Relaxed structures from a DFT study of these cases:
- a Si dangling bond (backed by three C) with added NH2 near the interface of SiO2 on the polar faces of 4H-SiC
- a Si dangling bond (backed by three C) near the interface of SiO2 on the polar faces of 4H-SiC

They can include metastable forms and reference structures, such as a clean host or a free molecule. Learned potentials proposed many of the starting structures, and made any amorphous part.

A periodic cell (C91H9NO63Si120), relaxed in r2SCAN:
284
Lattice="11.0972 0 0 -0.4268 11.089 0 -0.8096 0.6209 25.9901" pbc="T T T"
C 4.057 4.643 0.496
C 4.928 1.642 0.635
C 3.163 7.636 0.612
C 7.955 1.052 0.727
C 0.966 5.312 0.718
C 6.151 6.874 0.689
C 8.269 9.039 0.691
C 2.311 10.573 0.749
C 10.845 0.123 0.755
C 1.881 2.394 0.751
C 10.007 3.063 0.777
C 7.029 3.902 0.768
C 9.179 6.079 0.806
C 0.178 8.301 0.793
C 5.297 9.827 0.775
Si 3.622 2.908 1.223
Si 2.75 5.864 1.158
Si 6.591 2.186 1.337
Si 5.734 5.141 1.284
Si 7.848 7.333 1.341
Si 4.871 8.096 1.32
Si 1.891 8.83 1.331
Si 7.028 10.333 1.26
Si 1.454 0.673 1.37
Si 0.6 3.591 1.373
Si 8.733 4.33 1.381
Si -0.229 6.598 1.425
Si 9.977 9.511 1.367
Si 4.028 11.054 1.352
Si 9.628 1.376 1.485
C 2.749 5.858 3.116
C 6.592 2.166 3.226
C 3.619 2.912 3.154
C 5.727 5.126 3.187
C 7.874 7.333 3.225
C 4.876 8.086 3.207
C 1.903 8.82 3.222
C 9.998 9.535 3.25
C 7.032 10.326 3.183
C 4.033 11.051 3.233
C 1.466 0.683 3.252
C 9.6 1.403 3.322
C 0.617 3.624 3.254
C 8.734 4.372 3.255
C -0.222 6.587 3.28
Si 3.184 1.194 3.848
Si 5.309 3.402 3.833
Si 2.34 4.141 3.812
Si 7.437 5.61 3.847
Si 4.447 6.356 3.815
Si 1.496 7.087 3.842
Si 6.59 8.586 3.827
Si 6.17 0.444 3.851
Si 0.209 1.911 3.911
Si 8.297 2.648 3.881
Si 10.444 4.86 3.883
Si 9.581 7.819 3.88
Si 3.605 9.322 3.856
Si 0.618 10.041 3.871
Si 8.725 10.766 3.889
C 6.172 0.436 5.746
C 5.315 3.4 5.737
C 2.345 4.144 5.727
C 7.443 5.614 5.741
C 4.455 6.361 5.722
C 1.495 7.092 5.741
C 6.592 8.583 5.729
C 3.186 1.192 5.753
C 0.203 1.917 5.788
C 8.299 2.651 5.764
C 10.445 4.869 5.764
C 9.587 7.825 5.764
C 3.609 9.322 5.753
C 0.624 10.048 5.768
C 8.726 10.773 5.772
Si 1.484 0.689 6.396
Si 9.582 1.415 6.38
Si 6.588 2.158 6.372
Si 3.615 2.914 6.381
Si 0.642 3.649 6.376
Si 8.73 4.381 6.369
Si 5.731 5.13 6.357
Si 2.765 5.863 6.377
Si -0.213 6.598 6.367
Si 7.867 7.345 6.358
Si 4.886 8.085 6.365
Si 1.91 8.817 6.384
Si 10.013 9.551 6.393
Si 7.017 10.296 6.388
Si 4.04 11.046 6.383
C 8.737 4.383 8.249
C 5.73 5.134 8.243
C -0.206 6.606 8.247
C 7.869 7.354 8.237
C 1.485 0.696 8.287
C 9.583 1.416 8.253
C 6.587 2.151 8.256
C 3.619 2.913 8.283
C 0.649 3.654 8.258
C 2.763 5.866 8.28
C 4.891 8.086 8.263
C 1.913 8.82 8.277
C 10.017 9.559 8.279
C 7.019 10.302 8.281
C 4.04 11.045 8.282
Si 6.999 3.883 8.838
Si 9.172 6.14 8.833
Si 7.881 0.941 8.91
Si 4.888 1.678 8.935
Si 1.916 2.428 8.921
Si 10.044 3.131 8.851
Si 4.037 4.636 8.923
Si 1.058 5.373 8.915
Si 6.17 6.855 8.887
Si 3.194 7.589 8.917
Si 0.204 8.325 8.902
Si 8.302 9.07 8.9
Si 5.314 9.807 8.919
Si 2.337 10.548 8.911
Si -0.658 11.291 8.904
C 10.059 3.122 10.714
C 6.994 3.877 10.691
C 9.178 6.149 10.688
C 7.888 0.946 10.819
C 1.916 2.442 10.828
C 4.041 4.644 10.84
C 1.059 5.372 10.832
C 6.176 6.855 10.784
C 3.2 7.594 10.827
C 0.203 8.323 10.797
C 8.303 9.071 10.794
C 5.316 9.807 10.825
C 2.335 10.554 10.799
C -0.66 11.302 10.796
C 4.887 1.681 10.863
Si 8.742 4.383 11.111
Si 1.481 0.709 11.402
Si 6.618 2.187 11.444
Si 5.78 5.122 11.398
Si -0.24 6.593 11.421
Si 7.89 7.326 11.392
Si 1.908 8.831 11.419
Si 10.018 9.571 11.394
Si 7.027 10.304 11.439
Si 9.595 1.452 11.453
Si 3.609 2.931 11.506
Si 0.611 3.649 11.463
Si 2.765 5.88 11.48
Si 4.912 8.08 11.47
Si 4.03 11.027 11.475
C 8.754 4.372 12.836
C 1.488 0.722 13.258
C 5.826 5.107 13.278
C 7.909 7.299 13.289
C 1.894 8.841 13.293
C 10.022 9.592 13.264
C 7.028 10.303 13.327
C 9.594 1.48 13.436
C 6.639 2.195 13.366
C 0.573 3.656 13.418
C 2.775 5.907 13.412
C -0.255 6.574 13.351
C 4.931 8.066 13.412
C 4.032 11.014 13.39
C 3.594 2.955 13.476
Si 7.646 5.465 13.811
Si 8.366 2.906 13.887
Si 10.207 4.82 13.871
Si 9.595 7.852 13.855
Si 0.625 10.1 13.851
Si 8.731 10.807 13.937
Si 6.178 0.454 13.96
Si 3.178 1.177 13.965
Si 0.234 1.906 14.001
Si 5.376 3.427 13.953
Si 4.562 6.309 13.961
Si 1.442 7.153 13.951
Si 6.664 8.552 13.965
Si 3.586 9.252 14.039
Si 2.246 4.226 14.07
C 8.728 4.431 15.161
O 9.52 7.989 15.488
O 0.652 10.259 15.506
O 6.054 0.454 15.571
O 2.966 1.045 15.595
O 5.623 3.595 15.572
O 4.752 6.084 15.591
O 6.973 8.589 15.6
O 3.416 8.982 15.642
O 8.725 10.55 15.57
O 0.446 1.693 15.663
O 1.954 4.514 15.684
N 1.279 7.531 15.692
H 0.729 8.387 15.776
Si 8.459 9.045 16.145
Si 1.543 0.572 16.23
H 8.701 4.463 16.248
H 0.733 6.842 16.199
Si 5.183 4.816 16.535
Si 2.912 8.103 16.997
Si 6.204 0.727 17.144
H 10.402 1.786 17.106
Si 2.453 4.95 17.184
O 7.442 1.755 17.311
O 3.899 4.251 17.346
O 2.664 6.513 17.422
O 4.877 1.45 17.748
O 6.219 5.229 17.694
O 8.751 8.969 17.706
O 4.383 8.236 17.757
O 6.043 10.378 17.846
O 1.238 11.468 17.82
O 10.012 1.538 17.956
O 1.899 8.982 17.961
O 1.498 4.357 18.345
Si 8.59 2.144 18.378
O 8.692 3.77 18.497
Si 5.5 9.015 18.569
O 8.937 6.476 18.702
O 6.722 7.994 18.909
Si 8.335 7.977 18.916
Si 1.448 10.227 18.889
Si 4.56 2.151 19.179
Si 5.855 4.987 19.295
O 2.994 2.482 19.4
O 5.477 3.428 19.487
Si 8.685 5.064 19.477
O 0.026 9.998 19.625
Si 1.861 3.571 19.726
O 8.143 1.447 19.768
H 4.788 5.87 19.757
O 4.92 9.467 20.003
O 7.216 5.213 20.146
O 2.531 10.522 20.084
O 4.994 1.054 20.273
O 0.499 2.893 20.281
O 8.957 8.604 20.261
O 9.802 4.833 20.618
Si 4.066 10.659 20.645
Si 10.045 9.682 20.788
O 2.391 4.585 20.907
Si 8.628 1.15 21.274
Si -0.559 3.569 21.324
O 9.236 10.987 21.303
O 9.445 2.473 21.757
O 1.04 6.676 21.75
O -0.263 9.005 22.034
O 7.304 0.888 22.187
Si 1.616 5.22 22.189
O 4.477 10.603 22.22
O 0.357 4.213 22.522
Si 0.184 7.635 22.736
Si 5.576 11.483 23.045
O 9.955 6.799 23.193
O 2.505 5.487 23.518
O 5.179 1.542 23.802
O 1.137 7.937 24.02
O 8.817 4.474 24.098
O 4.134 3.707 24.222
O 9.764 2.049 24.32
O 5.065 6.004 24.298
O 3.929 8.198 24.259
O 6.674 8.25 24.272
O 2.381 10.136 24.329
O 8.692 10.396 24.324
O 6.135 10.649 24.302
O -0.012 11.243 24.326
O 2.598 1.61 24.366
Si 9.583 5.887 24.466
Si 3.673 5.177 24.601
Si 4.066 2.207 24.737
Si 2.432 8.577 24.75
Si 5.312 7.525 24.809
Si 7.304 9.681 24.827
Si 1.488 11.336 24.897
Si 9.623 11.639 24.881
Si 8.788 3.135 25.04
O 7.433 2.154 25.316
O -0.098 5.677 25.278
O 8.548 6.781 25.349
H 0.989 3.027 25.646
H 6.251 4.512 25.664
H -0.651 8.875 25.687
H 4.456 10.461 25.673

A periodic cell (C91H9NO63Si120), relaxed in r2SCAN:
284
Lattice="11.0972 0 0 -0.4268 11.089 0 -0.8096 0.6209 25.9901" pbc="T T T"
C 4.062 4.629 0.498
C 4.934 1.629 0.637
C 3.168 7.623 0.614
C 7.96 1.038 0.729
C 0.971 5.299 0.72
C 6.156 6.86 0.691
C 8.274 9.025 0.693
C 10.85 0.109 0.757
C 1.886 2.381 0.753
C 10.012 3.05 0.779
C 7.034 3.889 0.77
C 9.184 6.066 0.808
C 0.183 8.288 0.794
C 5.302 9.813 0.777
C 2.317 10.559 0.751
Si 3.627 2.894 1.225
Si 2.754 5.85 1.16
Si 6.596 2.173 1.339
Si 5.739 5.128 1.286
Si 7.853 7.32 1.343
Si 4.876 8.083 1.322
Si 1.896 8.817 1.333
Si 7.033 10.319 1.262
Si 1.459 0.66 1.372
Si 0.605 3.577 1.375
Si 8.738 4.317 1.383
Si -0.224 6.584 1.427
Si 9.982 9.498 1.369
Si 4.033 11.041 1.354
Si 9.633 1.363 1.487
C 2.754 5.844 3.118
C 6.597 2.153 3.228
C 3.624 2.899 3.156
C 5.732 5.113 3.188
C 7.878 7.32 3.227
C 4.88 8.072 3.209
C 1.908 8.806 3.224
C 7.037 10.313 3.185
C 4.038 11.037 3.235
C 1.472 0.67 3.254
C 9.605 1.389 3.324
C 0.622 3.611 3.255
C 8.739 4.358 3.257
C -0.217 6.573 3.282
C 10.003 9.522 3.252
Si 3.189 1.181 3.85
Si 5.314 3.389 3.835
Si 2.345 4.128 3.813
Si 7.442 5.596 3.849
Si 4.452 6.342 3.817
Si 1.501 7.074 3.844
Si 6.595 8.572 3.829
Si 6.175 0.431 3.853
Si 0.214 1.898 3.913
Si 8.302 2.635 3.883
Si 10.449 4.846 3.885
Si 9.586 7.806 3.882
Si 3.61 9.308 3.858
Si 0.623 10.028 3.873
Si 8.73 10.752 3.891
C 6.177 0.423 5.748
C 5.32 3.386 5.739
C 2.35 4.131 5.729
C 7.448 5.6 5.743
C 4.46 6.348 5.724
C 1.5 7.078 5.743
C 6.597 8.569 5.731
C 3.191 1.179 5.755
C 0.208 1.903 5.79
C 8.304 2.638 5.766
C 10.45 4.855 5.766
C 9.592 7.812 5.766
C 3.614 9.309 5.755
C 0.629 10.035 5.769
C 8.732 10.76 5.774
Si 1.489 0.675 6.398
Si 9.587 1.402 6.382
Si 6.593 2.144 6.374
Si 3.62 2.9 6.383
Si 0.647 3.636 6.378
Si 8.735 4.368 6.371
Si 5.736 5.116 6.359
Si 2.77 5.85 6.38
Si -0.208 6.584 6.37
Si 7.873 7.332 6.36
Si 4.892 8.072 6.367
Si 1.915 8.803 6.386
Si 10.018 9.537 6.395
Si 7.022 10.283 6.39
Si 4.045 11.032 6.385
C 5.735 5.121 8.245
C -0.201 6.592 8.249
C 7.874 7.341 8.239
C 1.49 0.682 8.289
C 9.588 1.403 8.255
C 6.592 2.138 8.258
C 3.624 2.899 8.285
C 0.654 3.641 8.26
C 8.742 4.37 8.251
C 2.769 5.852 8.282
C 4.897 8.073 8.265
C 1.918 8.807 8.279
C 10.022 9.545 8.281
C 7.024 10.289 8.283
C 4.046 11.031 8.284
Si 7.004 3.87 8.84
Si 9.177 6.126 8.835
Si 7.886 0.927 8.912
Si 4.893 1.664 8.937
Si 1.921 2.415 8.923
Si 10.05 3.118 8.853
Si 4.042 4.623 8.925
Si 1.064 5.359 8.917
Si 6.176 6.841 8.889
Si 3.2 7.576 8.919
Si 0.209 8.311 8.904
Si 8.307 9.056 8.902
Si 5.319 9.793 8.921
Si 2.343 10.535 8.913
Si -0.653 11.278 8.906
C 10.064 3.109 10.716
C 6.999 3.864 10.693
C 9.184 6.136 10.69
C 7.893 0.932 10.821
C 1.922 2.429 10.83
C 4.046 4.631 10.842
C 1.065 5.359 10.835
C 6.182 6.841 10.786
C 3.206 7.581 10.829
C 0.208 8.31 10.799
C 8.308 9.057 10.797
C 5.321 9.793 10.827
C 2.34 10.541 10.801
C -0.654 11.289 10.799
C 4.893 1.668 10.865
Si 8.747 4.37 11.113
Si 1.487 0.696 11.404
Si 6.623 2.174 11.446
Si 5.786 5.109 11.4
Si -0.235 6.58 11.423
Si 7.896 7.313 11.394
Si 1.914 8.817 11.421
Si 10.023 9.558 11.396
Si 7.033 10.291 11.441
Si 9.6 1.438 11.455
Si 3.614 2.918 11.508
Si 0.617 3.636 11.465
Si 2.771 5.867 11.482
Si 4.917 8.066 11.472
Si 4.036 11.014 11.477
C 8.76 4.359 12.838
C 1.494 0.709 13.26
C 5.832 5.094 13.28
C 7.915 7.285 13.291
C 1.9 8.828 13.295
C 10.027 9.579 13.267
C 7.034 10.29 13.329
C 9.6 1.467 13.438
C 6.645 2.182 13.368
C 0.579 3.643 13.419
C 2.78 5.894 13.414
C -0.249 6.561 13.354
C 4.936 8.053 13.414
C 4.037 11.001 13.392
C 3.6 2.942 13.478
Si 7.652 5.452 13.813
Si 8.371 2.893 13.889
Si 10.213 4.807 13.873
Si 9.601 7.839 13.857
Si 0.631 10.087 13.853
Si 8.737 10.794 13.938
Si 6.184 0.441 13.963
Si 3.184 1.164 13.967
Si 0.24 1.893 14.003
Si 5.382 3.413 13.955
Si 4.568 6.296 13.963
Si 1.448 7.14 13.953
Si 6.67 8.539 13.967
Si 3.592 9.239 14.041
Si 2.252 4.213 14.072
C 8.734 4.418 15.164
O 9.526 7.976 15.49
O 0.658 10.246 15.508
O 6.059 0.44 15.573
O 2.971 1.033 15.597
O 5.628 3.581 15.574
O 4.756 6.071 15.593
O 6.979 8.576 15.603
O 3.422 8.97 15.644
O 8.731 10.537 15.572
O 0.452 1.68 15.665
O 1.959 4.501 15.686
N 1.286 7.518 15.694
H 0.736 8.375 15.777
Si 8.465 9.032 16.148
Si 1.548 0.559 16.232
H 8.708 4.45 16.25
H 0.741 6.831 16.203
Si 5.188 4.803 16.537
Si 2.917 8.09 16.998
Si 6.209 0.714 17.146
H 10.407 1.77 17.106
Si 2.458 4.936 17.185
O 7.448 1.741 17.313
O 3.904 4.238 17.348
O 2.667 6.5 17.424
O 4.883 1.438 17.749
O 6.225 5.215 17.695
O 8.756 8.956 17.708
O 4.388 8.221 17.758
O 6.047 10.364 17.848
O 1.243 11.455 17.822
O 10.018 1.524 17.956
O 1.905 8.969 17.962
O 1.503 4.343 18.346
Si 8.596 2.131 18.379
O 8.698 3.757 18.498
Si 5.505 9.001 18.57
O 8.943 6.463 18.703
O 6.728 7.981 18.91
Si 8.341 7.963 18.917
Si 1.453 10.214 18.89
Si 4.566 2.138 19.181
Si 5.862 4.973 19.297
O 3 2.469 19.402
O 5.483 3.415 19.489
Si 8.692 5.05 19.478
O 0.032 9.984 19.627
Si 1.867 3.558 19.728
O 8.149 1.435 19.77
H 4.795 5.856 19.759
O 4.924 9.453 20.005
O 7.223 5.199 20.148
O 2.537 10.51 20.086
O 5 1.04 20.274
O 0.504 2.879 20.282
O 8.963 8.591 20.262
O 9.808 4.819 20.619
Si 4.071 10.645 20.647
Si 10.051 9.668 20.789
O 2.397 4.572 20.908
Si 8.634 1.137 21.276
Si -0.553 3.555 21.325
O 9.241 10.974 21.304
O 9.451 2.46 21.758
O 1.046 6.663 21.752
O -0.258 8.991 22.036
O 7.309 0.875 22.189
Si 1.621 5.207 22.19
O 4.483 10.59 22.221
O 0.363 4.2 22.524
Si 0.189 7.621 22.738
Si 5.582 11.47 23.046
O 9.96 6.786 23.195
O 2.51 5.473 23.519
O 5.184 1.529 23.803
O 1.142 7.923 24.021
O 8.822 4.461 24.099
O 4.139 3.693 24.224
O 9.769 2.036 24.322
O 5.07 5.99 24.3
O 3.934 8.184 24.261
O 6.679 8.237 24.274
O 2.386 10.122 24.331
O 8.697 10.383 24.326
O 6.14 10.636 24.304
O -0.007 11.229 24.328
O 2.603 1.596 24.368
Si 9.588 5.874 24.468
Si 3.678 5.164 24.602
Si 4.072 2.194 24.739
Si 5.317 7.511 24.811
Si 2.437 8.563 24.752
Si 7.309 9.668 24.828
Si 1.493 11.322 24.898
Si 9.628 11.626 24.883
Si 8.793 3.122 25.042
O 7.438 2.141 25.318
O -0.093 5.664 25.28
O 8.553 6.767 25.35
H 0.994 3.013 25.648
H 6.256 4.498 25.666
H -0.646 8.862 25.689
H 4.461 10.447 25.675

A periodic cell (C91H9NO63Si120), relaxed in HSE06:
284
Lattice="11.0972 0 0 -0.4268 11.089 0 -0.8096 0.6209 25.9901" pbc="T T T"
C 4.058 4.634 0.513
C 3.163 7.628 0.631
C 7.962 1.051 0.744
C 4.936 1.633 0.655
C 0.967 5.304 0.733
C 6.151 6.866 0.711
C 8.269 9.036 0.711
C 10.849 0.118 0.782
C 1.886 2.386 0.774
C 10.011 3.056 0.806
C 7.032 3.895 0.79
C 9.183 6.073 0.816
C 0.18 8.295 0.816
C 5.303 9.821 0.793
C 2.316 10.566 0.773
Si 3.628 2.899 1.242
Si 2.75 5.855 1.178
Si 5.734 5.133 1.302
Si 4.872 8.09 1.338
Si 7.032 10.332 1.282
Si 1.458 0.667 1.394
Si 6.596 2.18 1.361
Si 0.606 3.584 1.398
Si 8.736 4.325 1.402
Si -0.227 6.59 1.446
Si 7.851 7.326 1.356
Si 1.893 8.823 1.353
Si 9.979 9.504 1.387
Si 4.033 11.047 1.372
Si 9.632 1.37 1.512
C 2.753 5.85 3.13
C 6.596 2.159 3.246
C 3.624 2.904 3.169
C 5.729 5.119 3.202
C 7.877 7.326 3.239
C 4.878 8.079 3.222
C 1.907 8.812 3.24
C 7.036 10.32 3.199
C 4.037 11.043 3.25
C 1.471 0.675 3.272
C 9.604 1.395 3.344
C 0.621 3.616 3.273
C 8.738 4.365 3.273
C -0.219 6.579 3.298
C 10.001 9.528 3.268
Si 5.312 3.395 3.848
Si 2.345 4.133 3.826
Si 4.45 6.349 3.828
Si 6.593 8.579 3.838
Si 6.174 0.437 3.867
Si 3.188 1.187 3.863
Si 0.213 1.904 3.928
Si 8.301 2.642 3.897
Si 10.448 4.852 3.899
Si 7.439 5.603 3.859
Si 1.501 7.079 3.856
Si 9.584 7.811 3.893
Si 3.609 9.315 3.87
Si 0.621 10.033 3.886
Si 8.728 10.758 3.905
C 5.318 3.391 5.747
C 2.35 4.136 5.737
C 4.459 6.353 5.731
C 6.596 8.575 5.738
C 6.176 0.428 5.757
C 3.191 1.185 5.764
C 0.207 1.909 5.8
C 8.303 2.643 5.776
C 10.449 4.86 5.776
C 7.447 5.606 5.75
C 1.5 7.083 5.751
C 9.591 7.817 5.775
C 3.613 9.315 5.763
C 0.628 10.04 5.779
C 8.73 10.764 5.784
Si 1.489 0.68 6.405
Si 9.585 1.407 6.386
Si 6.592 2.149 6.379
Si 3.62 2.905 6.389
Si 0.647 3.641 6.384
Si 8.734 4.373 6.376
Si 5.734 5.122 6.363
Si 2.769 5.855 6.386
Si -0.209 6.589 6.373
Si 7.871 7.338 6.364
Si 4.891 8.077 6.372
Si 1.914 8.809 6.391
Si 10.017 9.542 6.401
Si 7.021 10.288 6.396
Si 4.044 11.038 6.391
C 5.734 5.126 8.246
C -0.2 6.597 8.249
C 7.873 7.346 8.239
C 1.49 0.687 8.292
C 9.587 1.406 8.256
C 6.591 2.142 8.26
C 3.624 2.904 8.288
C 0.655 3.645 8.261
C 8.742 4.374 8.254
C 2.768 5.857 8.284
C 4.896 8.078 8.266
C 1.918 8.811 8.282
C 10.022 9.549 8.284
C 7.023 10.293 8.285
C 4.045 11.036 8.286
Si 10.051 3.121 8.85
Si 7.002 3.874 8.836
Si 9.177 6.132 8.83
Si 7.885 0.932 8.912
Si 4.892 1.669 8.938
Si 1.921 2.419 8.924
Si 4.041 4.627 8.925
Si 1.063 5.363 8.917
Si 6.175 6.846 8.887
Si 3.199 7.58 8.918
Si 0.209 8.315 8.903
Si 8.306 9.061 8.9
Si 5.318 9.798 8.921
Si 2.343 10.539 8.913
Si -0.654 11.282 8.905
C 10.066 3.11 10.709
C 6.997 3.867 10.685
C 9.184 6.141 10.681
C 7.893 0.937 10.817
C 1.922 2.433 10.826
C 4.046 4.634 10.837
C 1.065 5.362 10.83
C 6.181 6.846 10.78
C 3.206 7.584 10.824
C 0.208 8.313 10.794
C 8.307 9.061 10.791
C 5.32 9.797 10.824
C 2.34 10.545 10.798
C -0.655 11.293 10.794
C 4.892 1.671 10.863
Si 8.748 4.373 11.092
Si 1.486 0.7 11.395
Si 9.6 1.442 11.45
Si 6.622 2.178 11.439
Si 5.786 5.112 11.39
Si -0.235 6.583 11.415
Si 7.896 7.316 11.383
Si 1.914 8.821 11.412
Si 10.023 9.561 11.386
Si 7.032 10.296 11.433
Si 3.614 2.922 11.504
Si 0.616 3.639 11.459
Si 2.77 5.87 11.475
Si 4.917 8.07 11.465
Si 4.036 11.018 11.473
C 8.761 4.361 12.815
C 1.493 0.713 13.249
C 5.835 5.098 13.267
C -0.248 6.561 13.341
C 7.916 7.285 13.276
C 1.9 8.831 13.283
C 10.027 9.58 13.253
C 7.033 10.293 13.318
C 9.598 1.469 13.427
C 6.646 2.187 13.357
C 0.577 3.645 13.409
C 2.781 5.898 13.403
C 4.937 8.056 13.401
C 4.037 11.003 13.386
C 3.599 2.947 13.469
Si 7.654 5.452 13.791
Si 9.601 7.839 13.839
Si 0.631 10.09 13.837
Si 8.372 2.898 13.867
Si 5.383 3.42 13.941
Si 10.211 4.809 13.851
Si 4.57 6.299 13.947
Si 1.448 7.144 13.942
Si 6.672 8.541 13.949
Si 8.737 10.793 13.924
Si 6.185 0.446 13.954
Si 3.18 1.166 13.956
Si 0.238 1.894 13.991
Si 3.591 9.24 14.029
Si 2.251 4.217 14.059
C 8.735 4.42 15.131
O 9.525 7.971 15.47
O 0.656 10.247 15.488
O 6.068 0.455 15.564
O 2.962 1.033 15.582
O 0.446 1.676 15.65
O 5.632 3.593 15.557
O 4.763 6.073 15.574
O 6.983 8.572 15.579
O 3.423 8.965 15.629
O 8.732 10.527 15.554
O 1.955 4.507 15.67
N 1.285 7.528 15.678
H 0.74 8.386 15.755
Si 8.465 9.024 16.125
Si 1.541 0.555 16.214
H 8.712 4.452 16.216
H 0.741 6.844 16.188
Si 5.187 4.809 16.52
Si 2.913 8.1 16.984
Si 6.206 0.721 17.139
H 10.399 1.785 17.088
Si 2.459 4.948 17.165
O 7.448 1.735 17.322
O 3.901 4.247 17.323
O 2.673 6.509 17.393
O 4.883 1.45 17.738
O 6.213 5.219 17.686
O 8.747 8.938 17.685
O 4.374 8.242 17.758
O 6.03 10.371 17.839
O 1.234 11.442 17.802
O 10.019 1.553 17.943
O 1.895 8.966 17.949
O 1.512 4.371 18.337
Si 8.597 2.14 18.377
O 8.682 3.766 18.49
Si 5.495 9.013 18.567
O 8.927 6.463 18.711
O 6.719 7.996 18.905
Si 8.33 7.966 18.906
Si 1.449 10.21 18.878
Si 4.553 2.148 19.166
Si 5.846 4.978 19.284
O 2.99 2.484 19.382
O 5.464 3.424 19.48
Si 8.673 5.05 19.479
O 0.037 9.983 19.63
Si 1.867 3.579 19.714
H 4.782 5.865 19.747
O 8.171 1.447 19.773
O 4.925 9.466 20.004
O 7.203 5.199 20.14
O 2.537 10.507 20.068
O 8.96 8.599 20.241
O 4.979 1.051 20.259
O 0.503 2.905 20.262
O 9.78 4.805 20.624
Si 4.065 10.656 20.638
Si 10.05 9.662 20.784
O 2.399 4.581 20.902
Si 8.644 1.135 21.277
Si -0.551 3.555 21.318
O 9.236 10.961 21.301
O 9.48 2.442 21.766
O 1.051 6.659 21.766
O -0.27 8.972 22.029
O 7.312 0.884 22.183
Si 1.628 5.203 22.19
O 4.482 10.615 22.21
O 0.369 4.197 22.51
Si 0.192 7.617 22.748
Si 5.585 11.482 23.041
O 9.972 6.78 23.221
O 2.514 5.453 23.523
O 5.189 1.533 23.814
O 1.148 7.93 24.024
O 8.822 4.466 24.135
O 4.153 3.697 24.249
O 9.757 2.04 24.35
O 5.061 6.002 24.319
O 3.93 8.195 24.285
O 6.674 8.245 24.306
O 6.145 10.641 24.293
O 2.612 1.599 24.391
O 2.375 10.128 24.354
O 8.698 10.391 24.359
O -0.008 11.25 24.356
Si 9.59 5.877 24.495
Si 3.678 5.164 24.616
Si 4.08 2.196 24.755
Si 5.309 7.52 24.833
Si 2.432 8.571 24.769
Si 7.304 9.679 24.846
Si 1.492 11.333 24.922
Si 9.626 11.635 24.91
Si 8.79 3.126 25.073
O -0.098 5.672 25.313
O 7.438 2.15 25.358
O 8.559 6.77 25.376
H 0.993 3.015 25.671
H 6.252 4.504 25.686
H -0.649 8.87 25.712
H 4.465 10.455 25.691
